Relaxed structures: Fm-3m Au(111) on Pmmn Cu3Al(021)

12 cells of Au(111) on 2 of Cu3Al(021), with [01-1] along [100]; the film is strained by +2.7% and −4.3% in the plane and +1.1% along its normal. The learned potential PET-MAD placed the film on the substrate, for up to three pairs of terminations. DFT then relaxed up to 6 Å on each side of the interface, with the rest of the substrate held and the rest of the film rigid, and the same atoms of each slab alone.

The interface (Al24Au60Cu72), relaxed in r2SCAN+rVV10:
156
Lattice="8.3503 0 0 0 10.3395 0 0 0 38.4" pbc="T T F"
Al 4.172 8.54 7.535
Al 8.347 8.54 7.535
Cu 4.172 0.77 7.613
Cu 8.347 0.77 7.613
Cu 4.171 3.38 7.579
Cu 8.347 3.38 7.579
Cu 4.174 5.961 7.589
Cu 8.349 5.961 7.589
Al 2.085 2.066 8.068
Al 6.26 2.066 8.068
Cu 2.086 4.665 8.172
Cu 6.261 4.665 8.172
Cu 2.086 7.238 8.157
Cu 6.261 7.238 8.157
Cu 2.086 9.826 8.159
Cu 6.261 9.826 8.159
Cu 0 2.072 9.732
Cu 4.175 2.072 9.732
Al 0 4.668 9.698
Al 4.175 4.668 9.698
Cu 0 7.252 9.739
Cu 4.175 7.252 9.739
Cu 0 9.828 9.729
Cu 4.175 9.828 9.729
Cu 2.087 0.798 10.389
Cu 6.262 0.798 10.389
Cu 2.087 3.353 10.383
Cu 6.262 3.353 10.383
Cu 2.088 5.961 10.403
Cu 6.263 5.961 10.403
Al 2.088 8.536 10.393
Al 6.263 8.536 10.393
Al 0 0.792 11.902
Al 4.175 0.792 11.902
Cu -0.001 3.371 11.892
Cu 4.174 3.371 11.892
Cu 0 5.952 11.893
Cu 4.175 5.952 11.893
Cu 0.001 8.538 11.908
Cu 4.176 8.538 11.908
Cu 2.088 2.098 12.59
Cu 6.263 2.098 12.59
Al 2.088 4.684 12.594
Al 6.263 4.684 12.594
Cu 2.088 7.272 12.597
Cu 6.263 7.272 12.597
Cu 2.088 9.842 12.601
Cu 6.263 9.842 12.601
Cu 0 2.045 14.089
Cu 4.175 2.045 14.089
Cu 0 4.616 14.092
Cu 4.175 4.616 14.092
Al 0 7.204 14.095
Al 4.175 7.204 14.095
Cu 0 9.79 14.1
Cu 4.175 9.79 14.1
Al 2.087 0.768 14.814
Al 6.263 0.764 14.815
Cu 2.087 3.357 14.814
Cu 6.263 3.358 14.813
Cu 2.087 5.928 14.815
Cu 6.263 5.923 14.815
Cu 2.087 8.52 14.81
Cu 6.263 8.523 14.809
Cu 0.003 0.751 16.314
Cu 4.171 0.75 16.315
Al 0 3.346 16.307
Al 4.175 3.346 16.307
Cu 0 5.918 16.299
Cu 4.174 5.918 16.299
Cu 0 8.52 16.312
Cu 4.174 8.52 16.312
Cu 2.087 2.059 17.026
Cu 6.262 2.052 17.014
Cu 2.087 4.639 17.004
Cu 6.262 4.632 17.01
Al 2.087 7.222 17.018
Al 6.262 7.213 17.008
Cu 2.087 9.814 17.004
Cu 6.262 9.813 17.006
Cu 0.01 2.05 18.501
Cu 4.163 2.049 18.5
Cu 4.183 4.656 18.496
Cu 8.34 4.656 18.496
Cu 0.01 7.213 18.51
Cu 4.163 7.213 18.51
Al 4.193 9.802 18.54
Al 8.331 9.803 18.537
Cu 2.086 0.758 19.134
Cu 6.262 0.767 19.137
Cu 2.086 5.936 19.142
Cu 6.262 8.488 19.145
Al 6.261 3.337 19.202
Al 2.086 3.375 19.211
Cu 6.262 5.935 19.151
Cu 2.086 8.511 19.166
Au 4.84 2.054 21.09
Au 7.676 2.054 21.091
Au 0.663 4.653 21.081
Au 3.504 4.652 21.082
Au 4.843 7.227 21.077
Au 7.675 7.227 21.078
Au 0.661 9.805 21.073
Au 3.503 9.805 21.076
Au 2.083 2.031 21.378
Au 6.258 4.652 21.376
Au 2.083 7.205 21.378
Au 6.257 9.798 21.37
Au 2.081 0.33 23.61
Au 4.844 0.411 23.612
Au 7.668 0.41 23.612
Au 6.256 2.93 23.607
Au 0.672 2.99 23.618
Au 3.49 2.99 23.619
Au 2.081 5.507 23.61
Au 4.845 5.58 23.621
Au 7.668 5.58 23.621
Au 6.257 8.095 23.6
Au 0.671 8.163 23.609
Au 3.492 8.163 23.61
Au 0.689 1.29 25.99
Au 3.473 1.29 25.99
Au 6.256 1.29 25.99
Au 2.081 3.874 25.99
Au 4.864 3.874 25.99
Au 7.648 3.874 25.99
Au 0.689 6.459 25.99
Au 3.473 6.459 25.99
Au 6.256 6.459 25.99
Au 2.081 9.044 25.99
Au 4.864 9.044 25.99
Au 7.648 9.044 25.99
Au 2.082 2.161 28.388
Au 4.866 2.161 28.388
Au 7.649 2.161 28.388
Au 0.691 4.746 28.388
Au 3.474 4.746 28.388
Au 6.258 4.746 28.388
Au 2.082 7.331 28.388
Au 4.866 7.331 28.388
Au 7.649 7.331 28.388
Au 0.691 9.915 28.388
Au 3.474 9.915 28.388
Au 6.258 9.915 28.388
Au 2.084 0.459 30.85
Au 4.868 0.459 30.85
Au 7.651 0.459 30.85
Au 0.693 3.044 30.85
Au 3.476 3.044 30.85
Au 6.259 3.044 30.85
Au 2.084 5.629 30.85
Au 4.868 5.629 30.85
Au 7.651 5.629 30.85
Au 0.693 8.213 30.85
Au 3.476 8.213 30.85
Au 6.259 8.213 30.85

The strained slab of Fm-3m Au(111) alone (Au60), relaxed in r2SCAN+rVV10:
60
Lattice="8.3503 0 0 0 10.3395 0 0 0 23.04" pbc="T T F"
Au 2.08 2.042 6.763
Au 4.864 2.041 6.763
Au 7.647 2.041 6.763
Au 0.689 4.627 6.763
Au 3.472 4.626 6.763
Au 6.255 4.625 6.763
Au 2.079 7.212 6.763
Au 4.863 7.21 6.763
Au 7.646 7.21 6.763
Au 0.688 9.796 6.763
Au 3.471 9.796 6.763
Au 6.255 9.795 6.764
Au 2.078 0.378 9.156
Au 4.861 0.377 9.156
Au 7.645 0.378 9.156
Au 0.687 2.963 9.156
Au 3.47 2.962 9.156
Au 6.254 2.962 9.156
Au 2.079 5.548 9.155
Au 4.862 5.546 9.156
Au 7.646 5.547 9.156
Au 0.686 8.133 9.155
Au 3.469 8.132 9.156
Au 6.253 8.131 9.156
Au 0.686 1.312 11.521
Au 3.47 1.312 11.521
Au 6.253 1.312 11.521
Au 2.078 3.896 11.521
Au 4.861 3.896 11.521
Au 7.645 3.896 11.521
Au 0.686 6.481 11.521
Au 3.47 6.481 11.521
Au 6.253 6.481 11.521
Au 2.078 9.066 11.521
Au 4.861 9.066 11.521
Au 7.645 9.066 11.521
Au 2.079 2.183 13.92
Au 4.863 2.183 13.92
Au 7.646 2.183 13.92
Au 0.688 4.768 13.92
Au 3.471 4.768 13.92
Au 6.255 4.768 13.92
Au 2.079 7.353 13.92
Au 4.863 7.353 13.92
Au 7.646 7.353 13.92
Au 0.688 9.938 13.92
Au 3.471 9.938 13.92
Au 6.255 9.938 13.92
Au 2.081 0.481 16.382
Au 4.865 0.481 16.382
Au 7.648 0.481 16.382
Au 0.69 3.066 16.382
Au 3.473 3.066 16.382
Au 6.257 3.066 16.382
Au 2.081 5.651 16.382
Au 4.865 5.651 16.382
Au 7.648 5.651 16.382
Au 0.69 8.236 16.382
Au 3.473 8.236 16.382
Au 6.257 8.236 16.382
